Relaxed structures from a DFT study of SiCl4 adsorbed on bare tetragonal W2N(001), of the β-Mo2N type

They can include metastable forms and reference structures, such as a clean host or a free molecule. Learned potentials proposed many of the starting structures, and made any amorphous part.

A slab (4 Cl, 32 N, 1 Si and 64 W atoms), relaxed in r2SCAN+rVV10 with the first 48 atoms held:
101
Lattice="12.1025 0 0 0 12.1025 0 0 0 27" pbc="T T F"
W 3.026 0 5
W 9.077 0 5
W 0 3.026 5
W 6.051 3.026 5
W 3.026 6.051 5
W 9.077 6.051 5
W 0 9.077 5
W 6.051 9.077 5
N 4.538 1.513 5.143
N 10.59 1.513 5.143
N 1.513 4.538 5.143
N 7.564 4.538 5.143
N 4.538 7.564 5.143
N 10.59 7.564 5.143
N 1.513 10.59 5.143
N 7.564 10.59 5.143
W 0 0 5.286
W 6.051 0 5.286
W 3.026 3.026 5.286
W 9.077 3.026 5.286
W 0 6.051 5.286
W 6.051 6.051 5.286
W 3.026 9.077 5.286
W 9.077 9.077 5.286
W 1.513 1.513 6.96
W 7.564 1.513 6.96
W 4.538 4.538 6.96
W 10.59 4.538 6.96
W 1.513 7.564 6.96
W 7.564 7.564 6.96
W 4.538 10.59 6.96
W 10.59 10.59 6.96
N 3.026 0 7.103
N 9.077 0 7.103
N 0 3.026 7.103
N 6.051 3.026 7.103
N 3.026 6.051 7.103
N 9.077 6.051 7.103
N 0 9.077 7.103
N 6.051 9.077 7.103
W 4.538 1.513 7.246
W 10.59 1.513 7.246
W 1.513 4.538 7.246
W 7.564 4.538 7.246
W 4.538 7.564 7.246
W 10.59 7.564 7.246
W 1.513 10.59 7.246
W 7.564 10.59 7.246
W 3.034 3.034 9.047
W 9.068 9.069 9.047
W 6.05 0.014 9.143
N 1.519 1.521 9.101
N 7.566 1.523 9.065
W 9.035 3.067 9.078
N 4.547 4.544 9.067
N 10.58 4.537 9.065
W 6.068 6.035 9.148
W 12.09 6.052 9.143
N 1.51 7.576 9.072
N 7.559 7.555 9.066
W 3.024 9.078 9.131
N 4.526 10.594 9.072
N 10.582 10.583 9.1
W 0.015 12.087 9.136
W 0.014 3.008 9.346
W 6.032 3.009 9.342
W 2.989 6.012 9.326
W 9.093 6.07 9.342
W 6.09 9.113 9.326
W 9.095 12.088 9.346
W 3.033 0.031 9.36
W 12.07 9.069 9.36
W 4.521 7.582 10.937
W 1.545 10.557 10.917
W 10.573 1.529 10.963
W 4.516 1.56 10.967
W 1.56 4.528 10.965
W 7.601 4.503 10.973
W 10.543 7.587 10.966
W 7.574 10.543 10.964
W 7.532 1.491 11.069
W 4.579 4.604 11.076
W 10.61 4.57 11.069
W 1.523 7.478 11.07
W 7.498 7.523 11.076
W 4.624 10.578 11.07
W 1.362 1.381 11.181
N 2.992 3.001 11.177
N 9.101 9.11 11.177
W 10.72 10.74 11.18
N 9.082 3.019 11.301
N 3.051 9.051 11.31
N 6.053 0.009 11.373
N 6.057 6.044 11.375
N 12.092 6.049 11.373
N 11.755 0.346 12.154
Cl 1.704 1.573 13.643
Cl 10.528 10.398 13.643
Cl 1.589 10.515 13.61
Si 0.093 12.008 13.737
Cl 11.679 0.422 15.651

A slab (4 Cl, 32 N, 1 Si and 64 W atoms), relaxed in r2SCAN+rVV10 with the first 48 atoms held:
101
Lattice="12.1025 0 0 0 12.1025 0 0 0 27" pbc="T T F"
W 3.026 0 5
W 9.077 0 5
W 0 3.026 5
W 6.051 3.026 5
W 3.026 6.051 5
W 9.077 6.051 5
W 0 9.077 5
W 6.051 9.077 5
N 4.538 1.513 5.143
N 10.59 1.513 5.143
N 1.513 4.538 5.143
N 7.564 4.538 5.143
N 4.538 7.564 5.143
N 10.59 7.564 5.143
N 1.513 10.59 5.143
N 7.564 10.59 5.143
W 0 0 5.286
W 6.051 0 5.286
W 3.026 3.026 5.286
W 9.077 3.026 5.286
W 0 6.051 5.286
W 6.051 6.051 5.286
W 3.026 9.077 5.286
W 9.077 9.077 5.286
W 1.513 1.513 6.96
W 7.564 1.513 6.96
W 4.538 4.538 6.96
W 10.59 4.538 6.96
W 1.513 7.564 6.96
W 7.564 7.564 6.96
W 4.538 10.59 6.96
W 10.59 10.59 6.96
N 3.026 0 7.103
N 9.077 0 7.103
N 0 3.026 7.103
N 6.051 3.026 7.103
N 3.026 6.051 7.103
N 9.077 6.051 7.103
N 0 9.077 7.103
N 6.051 9.077 7.103
W 4.538 1.513 7.246
W 10.59 1.513 7.246
W 1.513 4.538 7.246
W 7.564 4.538 7.246
W 4.538 7.564 7.246
W 10.59 7.564 7.246
W 1.513 10.59 7.246
W 7.564 10.59 7.246
W 6.058 6.038 8.963
W 0.032 6.083 8.982
W 6.052 0.003 9.14
N 1.528 1.508 9.071
N 7.574 1.528 9.083
N 4.548 4.542 9.078
N 10.617 4.56 9.137
N 7.529 7.535 9.131
N 1.521 7.563 9.059
W 2.993 9.074 9.145
N 4.523 10.598 9.061
N 10.571 10.577 9.072
W 0.011 12.095 9.127
W 3.045 3.058 9.178
W 9.081 3.057 9.196
W 9.05 9.065 9.157
W 3.037 0.008 9.338
W 9.081 0.008 9.328
W 0.028 3.007 9.334
W 6.019 2.985 9.342
W 3.044 6.042 9.338
W 9.107 6.075 9.333
W 0.041 9.123 9.314
W 6.046 9.114 9.326
W 10.613 1.451 10.941
W 4.535 7.549 10.914
W 4.546 1.472 10.976
W 1.389 4.527 10.989
N 5.982 6.133 11.037
W 10.615 7.482 10.992
W 1.494 10.587 10.977
W 7.499 10.576 11.007
W 1.533 1.508 11.069
W 7.58 1.478 11.082
W 4.486 4.404 11.121
W 7.444 4.614 11.075
N 0.043 6.098 11.056
W 1.62 7.646 11.067
W 4.547 10.577 11.058
W 10.678 10.627 11.065
W 10.429 4.401 11.172
W 7.778 7.769 11.166
N 9.242 9.229 11.307
N 0.059 0.027 11.397
N 6.024 0.007 11.38
N 9.05 2.863 11.404
N 2.986 2.969 11.401
N 3.06 9.137 11.401
Si 9.07 6.056 12.524
Cl 12.068 4.048 13.092
Cl 5.934 4.151 13.124
Cl 7.015 9.185 13.132
Cl 9.003 5.97 14.608

A slab (4 Cl, 32 N, 1 Si and 64 W atoms), relaxed in r2SCAN+rVV10 with the first 48 atoms held:
101
Lattice="12.1025 0 0 0 12.1025 0 0 0 27" pbc="T T F"
W 3.026 0 5
W 9.077 0 5
W 0 3.026 5
W 6.051 3.026 5
W 3.026 6.051 5
W 9.077 6.051 5
W 0 9.077 5
W 6.051 9.077 5
N 4.538 1.513 5.143
N 10.59 1.513 5.143
N 1.513 4.538 5.143
N 7.564 4.538 5.143
N 4.538 7.564 5.143
N 10.59 7.564 5.143
N 1.513 10.59 5.143
N 7.564 10.59 5.143
W 0 0 5.286
W 6.051 0 5.286
W 3.026 3.026 5.286
W 9.077 3.026 5.286
W 0 6.051 5.286
W 6.051 6.051 5.286
W 3.026 9.077 5.286
W 9.077 9.077 5.286
W 1.513 1.513 6.96
W 7.564 1.513 6.96
W 4.538 4.538 6.96
W 10.59 4.538 6.96
W 1.513 7.564 6.96
W 7.564 7.564 6.96
W 4.538 10.59 6.96
W 10.59 10.59 6.96
N 3.026 0 7.103
N 9.077 0 7.103
N 0 3.026 7.103
N 6.051 3.026 7.103
N 3.026 6.051 7.103
N 9.077 6.051 7.103
N 0 9.077 7.103
N 6.051 9.077 7.103
W 4.538 1.513 7.246
W 10.59 1.513 7.246
W 1.513 4.538 7.246
W 7.564 4.538 7.246
W 4.538 7.564 7.246
W 10.59 7.564 7.246
W 1.513 10.59 7.246
W 7.564 10.59 7.246
W 6.057 0.023 8.904
W 3.05 3.036 9.001
N 4.541 4.54 9.045
N 7.57 1.506 9.059
N 10.581 4.553 9.077
W 6.049 6.032 9.143
N 1.545 7.595 9.085
N 7.57 7.554 9.062
W 9.09 9.057 9.133
W 3.065 9.157 9.134
N 10.617 10.6 9.085
N 4.575 10.669 9.128
N 1.543 1.541 9.183
W 9.055 3.009 9.16
W 0.027 6.053 9.172
W 0.063 12.08 9.218
W 9.081 0.024 9.315
W 6.114 3.093 9.292
W 12.088 3.066 9.338
W 2.994 6.053 9.321
W 9.081 6.063 9.335
W 6.063 9.046 9.301
W 12.064 9.04 9.338
W 2.999 12.099 9.413
N 6.117 0.012 10.944
W 4.528 7.504 10.941
W 7.48 10.572 10.944
W 10.515 1.518 10.963
W 4.678 1.607 10.987
W 1.513 4.426 11.002
W 4.58 4.624 11.044
W 7.577 4.576 10.963
W 10.548 7.561 10.965
W 7.576 1.649 11.104
N 3.1 3.093 11.08
W 10.57 4.562 11.072
W 1.356 7.489 11.126
W 7.546 7.595 11.055
W 1.445 10.411 11.104
W 10.455 10.604 11.071
W 1.259 1.4 11.208
N 2.988 8.882 11.212
W 4.495 10.405 11.155
N 9.104 3.093 11.409
N 12.021 6 11.4
N 6.106 6.075 11.395
N 9.054 9.034 11.373
N 11.904 12.013 11.418
Si 3.051 0.019 12.155
Cl 6.133 1.944 13.112
Cl 0.96 3.054 13.103
Cl 6.14 10.114 13.056
Cl 0.883 8.903 13.17

A slab (4 Cl, 32 N, 1 Si and 64 W atoms), relaxed in rev-vdW-DF2 with the first 48 atoms held:
101
Lattice="12.1522 0 0 0 12.1522 0 0 0 27.1107" pbc="T T F"
W 3.038 0 5.021
W 9.114 0 5.021
W 0 3.038 5.021
W 6.076 3.038 5.021
W 3.038 6.076 5.021
W 9.114 6.076 5.021
W 0 9.114 5.021
W 6.076 9.114 5.021
N 4.557 1.519 5.164
N 10.633 1.519 5.164
N 1.519 4.557 5.164
N 7.595 4.557 5.164
N 4.557 7.595 5.164
N 10.633 7.595 5.164
N 1.519 10.633 5.164
N 7.595 10.633 5.164
W 0 0 5.308
W 6.076 0 5.308
W 3.038 3.038 5.308
W 9.114 3.038 5.308
W 0 6.076 5.308
W 6.076 6.076 5.308
W 3.038 9.114 5.308
W 9.114 9.114 5.308
W 1.519 1.519 6.989
W 7.595 1.519 6.989
W 4.557 4.557 6.989
W 10.633 4.557 6.989
W 1.519 7.595 6.989
W 7.595 7.595 6.989
W 4.557 10.633 6.989
W 10.633 10.633 6.989
N 3.038 0 7.132
N 9.114 0 7.132
N 0 3.038 7.132
N 6.076 3.038 7.132
N 3.038 6.076 7.132
N 9.114 6.076 7.132
N 0 9.114 7.132
N 6.076 9.114 7.132
W 4.557 1.519 7.276
W 10.633 1.519 7.276
W 1.519 4.557 7.276
W 7.595 4.557 7.276
W 4.557 7.595 7.276
W 10.633 7.595 7.276
W 1.519 10.633 7.276
W 7.595 10.633 7.276
N 1.524 1.522 9.133
N 7.598 1.524 9.11
W 3.046 3.046 9.097
W 9.085 3.067 9.128
N 4.564 4.563 9.11
N 10.629 4.554 9.11
N 1.513 7.607 9.117
N 7.59 7.587 9.109
W 9.105 9.107 9.097
N 4.545 10.639 9.117
N 10.63 10.628 9.132
W 6.076 0.011 9.183
W 6.085 6.067 9.19
W 12.142 6.076 9.183
W 3.033 9.119 9.178
W 0.021 12.131 9.178
W 3.035 0.023 9.403
W 0.006 3.007 9.392
W 6.064 3.028 9.386
W 3.014 6.051 9.372
W 9.124 6.087 9.386
W 6.101 9.138 9.372
W 12.129 9.116 9.403
W 9.145 12.146 9.392
W 10.619 1.533 11.043
W 4.54 1.558 11.023
W 1.555 4.546 11.022
W 7.623 4.531 11.036
W 4.543 7.609 11.011
W 10.594 7.613 11.022
W 1.54 10.612 10.998
W 7.606 10.597 11.021
W 7.571 1.497 11.125
W 4.596 4.613 11.13
W 10.654 4.581 11.125
W 1.523 7.519 11.127
W 7.538 7.556 11.13
W 4.633 10.628 11.127
W 1.394 1.414 11.233
N 3.012 3.022 11.231
N 9.13 9.14 11.231
W 10.737 10.758 11.232
N 9.117 3.033 11.344
N 6.078 0.009 11.414
N 6.081 6.07 11.421
N 12.142 6.073 11.414
N 3.056 9.096 11.354
N 11.884 0.267 12.146
Cl 1.698 1.585 13.698
Cl 1.608 10.546 13.712
Cl 10.565 10.453 13.698
Si 0.098 12.053 13.799
Cl 11.7 0.45 15.716

A slab (4 Cl, 32 N, 1 Si and 64 W atoms), relaxed in vdW-DF2 with the first 48 atoms held:
101
Lattice="12.4571 0 0 0 12.4571 0 0 0 27.7911" pbc="T T F"
W 3.115 0 5.146
W 9.343 0 5.146
W 0 3.115 5.146
W 6.228 3.115 5.146
W 3.115 6.228 5.146
W 9.343 6.228 5.146
W 0 9.343 5.146
W 6.228 9.343 5.146
N 4.671 1.557 5.294
N 10.9 1.557 5.294
N 1.557 4.671 5.294
N 7.786 4.671 5.294
N 4.671 7.786 5.294
N 10.9 7.786 5.294
N 1.557 10.9 5.294
N 7.786 10.9 5.294
W 0 0 5.441
W 6.228 0 5.441
W 3.115 3.115 5.441
W 9.343 3.115 5.441
W 0 6.228 5.441
W 6.228 6.228 5.441
W 3.115 9.343 5.441
W 9.343 9.343 5.441
W 1.557 1.557 7.164
W 7.786 1.557 7.164
W 4.671 4.671 7.164
W 10.9 4.671 7.164
W 1.557 7.786 7.164
W 7.786 7.786 7.164
W 4.671 10.9 7.164
W 10.9 10.9 7.164
N 3.115 0 7.311
N 9.343 0 7.311
N 0 3.115 7.311
N 6.228 3.115 7.311
N 3.115 6.228 7.311
N 9.343 6.228 7.311
N 0 9.343 7.311
N 6.228 9.343 7.311
W 4.671 1.557 7.458
W 10.9 1.557 7.458
W 1.557 4.671 7.458
W 7.786 4.671 7.458
W 4.671 7.786 7.458
W 10.9 7.786 7.458
W 1.557 10.9 7.458
W 7.786 10.9 7.458
N 7.797 1.574 9.35
W 3.126 3.129 9.263
W 9.316 3.141 9.293
N 10.884 4.66 9.35
W 9.329 9.331 9.262
W 6.237 0.015 9.406
N 1.569 1.572 9.391
N 4.675 4.672 9.356
W 6.244 6.214 9.411
W 12.443 6.22 9.406
N 1.553 7.803 9.359
N 7.785 7.782 9.356
W 3.116 9.342 9.386
N 4.654 10.905 9.359
N 10.886 10.887 9.391
W 0.011 12.446 9.412
W 3.114 0.039 9.701
W 0.014 3.091 9.691
W 6.207 3.092 9.679
W 3.066 6.184 9.658
W 9.365 6.25 9.679
W 12.418 9.344 9.7
W 6.273 9.392 9.658
W 9.367 12.444 9.69
W 1.634 10.823 11.248
W 4.61 1.649 11.316
W 10.841 1.617 11.344
W 1.653 4.625 11.315
W 7.864 4.594 11.314
W 4.613 7.844 11.28
W 10.809 7.848 11.315
W 7.833 10.805 11.314
W 7.684 1.459 11.429
W 4.77 4.793 11.437
W 10.998 4.774 11.429
W 1.504 7.661 11.426
W 7.664 7.687 11.437
W 4.797 10.954 11.426
W 1.363 1.417 11.536
N 3.1 3.102 11.466
N 9.344 3.114 11.547
N 9.356 9.357 11.465
W 11.038 11.096 11.536
N 3.139 9.32 11.626
N 0.006 6.231 11.751
N 6.23 6.227 11.755
N 6.227 12.452 11.751
N 12.108 0.35 12.524
Cl 1.735 1.669 14.052
Cl 10.77 10.738 14.054
Cl 1.56 10.881 14.172
Si 0.038 12.418 14.168
Cl 11.861 0.602 16.049

A slab (4 Cl, 32 N, 1 Si and 64 W atoms), relaxed in rev-vdW-DF2 with the first 48 atoms held:
101
Lattice="12.1522 0 0 0 12.1522 0 0 0 27.1107" pbc="T T F"
W 3.038 0 5.021
W 9.114 0 5.021
W 0 3.038 5.021
W 6.076 3.038 5.021
W 3.038 6.076 5.021
W 9.114 6.076 5.021
W 0 9.114 5.021
W 6.076 9.114 5.021
N 4.557 1.519 5.164
N 10.633 1.519 5.164
N 1.519 4.557 5.164
N 7.595 4.557 5.164
N 4.557 7.595 5.164
N 10.633 7.595 5.164
N 1.519 10.633 5.164
N 7.595 10.633 5.164
W 0 0 5.308
W 6.076 0 5.308
W 3.038 3.038 5.308
W 9.114 3.038 5.308
W 0 6.076 5.308
W 6.076 6.076 5.308
W 3.038 9.114 5.308
W 9.114 9.114 5.308
W 1.519 1.519 6.989
W 7.595 1.519 6.989
W 4.557 4.557 6.989
W 10.633 4.557 6.989
W 1.519 7.595 6.989
W 7.595 7.595 6.989
W 4.557 10.633 6.989
W 10.633 10.633 6.989
N 3.038 0 7.132
N 9.114 0 7.132
N 0 3.038 7.132
N 6.076 3.038 7.132
N 3.038 6.076 7.132
N 9.114 6.076 7.132
N 0 9.114 7.132
N 6.076 9.114 7.132
W 4.557 1.519 7.276
W 10.633 1.519 7.276
W 1.519 4.557 7.276
W 7.595 4.557 7.276
W 4.557 7.595 7.276
W 10.633 7.595 7.276
W 1.519 10.633 7.276
W 7.595 10.633 7.276
W 6.082 0.021 8.956
N 7.602 1.516 9.101
W 3.065 3.05 9.059
N 4.562 4.565 9.09
N 10.624 4.572 9.12
N 1.543 7.622 9.12
N 7.602 7.588 9.106
N 10.655 10.644 9.127
N 1.544 1.544 9.214
W 9.094 3.022 9.201
W 0.027 6.08 9.211
W 6.073 6.062 9.181
W 9.124 9.099 9.172
W 3.072 9.183 9.166
N 4.584 10.705 9.164
W 6.13 3.1 9.335
W 6.085 9.081 9.341
W 0.055 12.137 9.256
W 9.122 0.026 9.362
W 12.129 3.071 9.376
W 3.014 6.084 9.366
W 9.116 6.086 9.377
W 12.114 9.082 9.378
W 3.012 12.15 9.451
N 6.139 0.011 11.002
W 10.559 1.521 11.031
W 4.692 1.613 11.045
W 7.607 4.596 11.025
W 4.545 7.537 11.007
W 10.589 7.588 11.026
W 7.515 10.61 11.001
N 3.102 3.097 11.145
W 1.51 4.447 11.058
W 4.596 4.637 11.1
W 10.613 4.583 11.126
W 7.578 7.616 11.11
W 10.521 10.642 11.127
W 7.605 1.652 11.158
W 1.376 7.543 11.178
W 1.442 10.465 11.158
W 4.536 10.462 11.209
W 1.286 1.434 11.257
N 3.013 8.941 11.254
N 9.138 3.104 11.448
N 12.083 6.036 11.434
N 6.123 6.094 11.435
N 9.094 9.076 11.408
N 11.974 12.082 11.453
Si 3.062 0.015 12.227
Cl 6.162 10.164 13.115
Cl 6.163 1.95 13.166
Cl 0.961 3.066 13.161
Cl 0.912 8.952 13.223

A slab (4 Cl, 32 N, 1 Si and 64 W atoms), relaxed in vdW-DF2 with the first 48 atoms held:
101
Lattice="12.4571 0 0 0 12.4571 0 0 0 27.7911" pbc="T T F"
W 3.115 0 5.146
W 9.343 0 5.146
W 0 3.115 5.146
W 6.228 3.115 5.146
W 3.115 6.228 5.146
W 9.343 6.228 5.146
W 0 9.343 5.146
W 6.228 9.343 5.146
N 4.671 1.557 5.294
N 10.9 1.557 5.294
N 1.557 4.671 5.294
N 7.786 4.671 5.294
N 4.671 7.786 5.294
N 10.9 7.786 5.294
N 1.557 10.9 5.294
N 7.786 10.9 5.294
W 0 0 5.441
W 6.228 0 5.441
W 3.115 3.115 5.441
W 9.343 3.115 5.441
W 0 6.228 5.441
W 6.228 6.228 5.441
W 3.115 9.343 5.441
W 9.343 9.343 5.441
W 1.557 1.557 7.164
W 7.786 1.557 7.164
W 4.671 4.671 7.164
W 10.9 4.671 7.164
W 1.557 7.786 7.164
W 7.786 7.786 7.164
W 4.671 10.9 7.164
W 10.9 10.9 7.164
N 3.115 0 7.311
N 9.343 0 7.311
N 0 3.115 7.311
N 6.228 3.115 7.311
N 3.115 6.228 7.311
N 9.343 6.228 7.311
N 0 9.343 7.311
N 6.228 9.343 7.311
W 4.671 1.557 7.458
W 10.9 1.557 7.458
W 1.557 4.671 7.458
W 7.786 4.671 7.458
W 4.671 7.786 7.458
W 10.9 7.786 7.458
W 1.557 10.9 7.458
W 7.786 10.9 7.458
W 6.235 0.018 9.152
N 7.791 1.544 9.339
W 3.145 3.131 9.277
N 4.667 4.667 9.325
N 7.791 7.777 9.34
W 9.32 3.101 9.418
N 10.902 4.677 9.368
W 0.03 6.216 9.447
W 6.225 6.22 9.392
N 1.599 7.817 9.379
W 9.36 9.322 9.389
W 3.174 9.436 9.354
N 10.93 10.89 9.377
N 4.702 11.002 9.428
W 0.064 12.385 9.503
W 9.341 0.027 9.634
N 1.579 1.579 9.557
W 6.313 3.207 9.604
W 3.076 6.233 9.644
W 6.245 9.318 9.615
W 0.025 3.164 9.694
W 9.365 6.254 9.655
W 12.404 9.266 9.68
W 3.056 12.447 9.769
N 6.301 0.026 11.246
W 10.777 1.587 11.298
W 4.801 1.664 11.326
W 7.811 4.723 11.308
W 4.65 7.74 11.28
W 10.825 7.796 11.325
W 7.696 10.895 11.279
N 3.273 3.248 11.409
W 1.608 4.53 11.368
W 10.883 4.702 11.429
W 4.777 4.819 11.391
W 7.76 7.823 11.397
W 1.551 10.661 11.437
W 10.763 10.93 11.429
W 7.794 1.729 11.452
W 1.362 7.641 11.487
N 3.083 9.146 11.475
W 4.631 10.738 11.52
W 1.224 1.332 11.617
N 6.319 6.292 11.746
N 9.314 9.309 11.701
N 9.365 3.206 11.755
N 12.339 6.162 11.761
N 12.195 12.361 11.803
Si 3.136 0.023 12.561
Cl 6.378 1.977 13.544
Cl 1.074 3.087 13.547
Cl 6.302 10.487 13.489
Cl 1.04 9 13.628

A slab (32 N and 64 W atoms), relaxed in vdW-DF2 with the first 48 atoms held:
96
Lattice="12.4571 0 0 0 12.4571 0 0 0 27.7911" pbc="T T F"
W 3.115 0 5.146
W 9.343 0 5.146
W 0 3.115 5.146
W 6.228 3.115 5.146
W 3.115 6.228 5.146
W 9.343 6.228 5.146
W 0 9.343 5.146
W 6.228 9.343 5.146
N 4.671 1.557 5.294
N 10.9 1.557 5.294
N 1.557 4.671 5.294
N 7.786 4.671 5.294
N 4.671 7.786 5.294
N 10.9 7.786 5.294
N 1.557 10.9 5.294
N 7.786 10.9 5.294
W 0 0 5.441
W 6.228 0 5.441
W 3.115 3.115 5.441
W 9.343 3.115 5.441
W 0 6.228 5.441
W 6.228 6.228 5.441
W 3.115 9.343 5.441
W 9.343 9.343 5.441
W 1.557 1.557 7.164
W 7.786 1.557 7.164
W 4.671 4.671 7.164
W 10.9 4.671 7.164
W 1.557 7.786 7.164
W 7.786 7.786 7.164
W 4.671 10.9 7.164
W 10.9 10.9 7.164
N 3.115 0 7.311
N 9.343 0 7.311
N 0 3.115 7.311
N 6.228 3.115 7.311
N 3.115 6.228 7.311
N 9.343 6.228 7.311
N 0 9.343 7.311
N 6.228 9.343 7.311
W 4.671 1.557 7.458
W 10.9 1.557 7.458
W 1.557 4.671 7.458
W 7.786 4.671 7.458
W 4.671 7.786 7.458
W 10.9 7.786 7.458
W 1.557 10.9 7.458
W 7.786 10.9 7.458
W 0 0 9.312
W 3.122 3.122 9.29
W 9.35 3.107 9.343
W 3.107 9.35 9.343
W 9.335 9.335 9.29
W 6.228 0 9.414
N 1.583 1.584 9.37
N 7.801 1.562 9.359
N 4.673 4.674 9.358
N 10.896 4.656 9.359
W 0.001 6.229 9.414
W 6.228 6.229 9.418
N 1.561 7.801 9.359
N 7.783 7.784 9.357
N 4.656 10.896 9.359
N 10.874 10.874 9.37
W 3.105 0.011 9.692
W 0.011 3.106 9.691
W 6.208 3.09 9.678
W 3.09 6.208 9.679
W 9.367 6.25 9.678
W 6.249 9.368 9.679
W 12.446 9.353 9.691
W 9.352 12.447 9.691
W 10.852 1.606 11.324
W 4.59 1.653 11.329
W 1.652 4.589 11.329
W 7.868 4.59 11.312
W 4.589 7.869 11.313
W 10.805 7.868 11.329
W 7.868 10.806 11.329
W 1.605 10.852 11.324
W 7.67 1.469 11.437
W 4.784 4.784 11.44
W 10.988 4.788 11.437
W 1.469 7.669 11.437
W 7.674 7.673 11.44
W 4.788 10.989 11.437
W 1.31 1.31 11.477
N 3.11 3.111 11.519
N 9.347 9.347 11.518
W 11.146 11.149 11.477
N 9.36 3.098 11.578
N 3.097 9.361 11.578
N 6.229 0.001 11.758
N 0 6.229 11.759
N 6.228 6.229 11.757
N 0 0.001 12.249
